Crystal record: Ti4RuAu (P4/mmm)

Ti4RuAu was built from Zr4RuPd (P4/mmm; itself a constructed crystal) by replacing Pd by Au, then replacing Zr by Ti.

r2SCAN: meta-GGA DFT (VASP), gave the structure
PBEsol: plane-wave DFT (GPAW), relaxed for itself
PET-OMat-S: machine-learned potential, relaxed for itself

Computing times, on virtual CPUs of a shared AMD EPYC server
Method | k-points | One run
r2SCAN (VASP) | 11×11×3 | not given
r2SCAN (GPAW) | 11×11×3 | 2.2 min on 6 CPUs
PBEsol (GPAW) | 11×11×3 | 1.9 min on 2 CPUs
SCAN (VASP) | 11×11×3 | not given
rMS-RPBEl (VASP) | 11×11×3 | not given
PET-OMat-S | n/a | under 1 s on 1 CPU
One run is the wall time to compute the 6-atom cell from scratch, at fixed geometry with those k-points, plus any analysis of its bands, orbitals and charges, which differs between methods.

The density of states is a broadened average over interpolated bands, and can be 20% or more from the value at the Fermi level itself.

data_Ti4RuAu
_symmetry_space_group_name_H-M 'P4/mmm'
_symmetry_Int_Tables_number 123
_cell_length_a 3.039
_cell_length_b 3.039
_cell_length_c 10.471
_cell_angle_alpha 90
_cell_angle_beta 90
_cell_angle_gamma 90
loop_
_atom_site_label
_atom_site_fract_x
_atom_site_fract_y
_atom_site_fract_z
Ti1 0 0 0.3209
Ti2 0.5 0.5 0.1471
Ru1 0 0 0
Au1 0.5 0.5 0.5

Method | Formation energy (eV/atom) | Volume per atom (Å³) | Bulk modulus (GPa) | Density of states at E_F (states/eV per atom)
r2SCAN | −0.478 | 16.12 | n/a | 0.53
PBEsol | −0.441 | 15.70 | n/a | 0.60
PET-OMat-S | −0.433 | 16.30 | 139 | n/a

It has no band gap in r2SCAN, and the states at the Fermi level are mainly Ti d.

At 0 K, PET-OMat-S finds it unstable, with imaginary vibration in a supercell of 24 atoms (down to 30i cm⁻¹).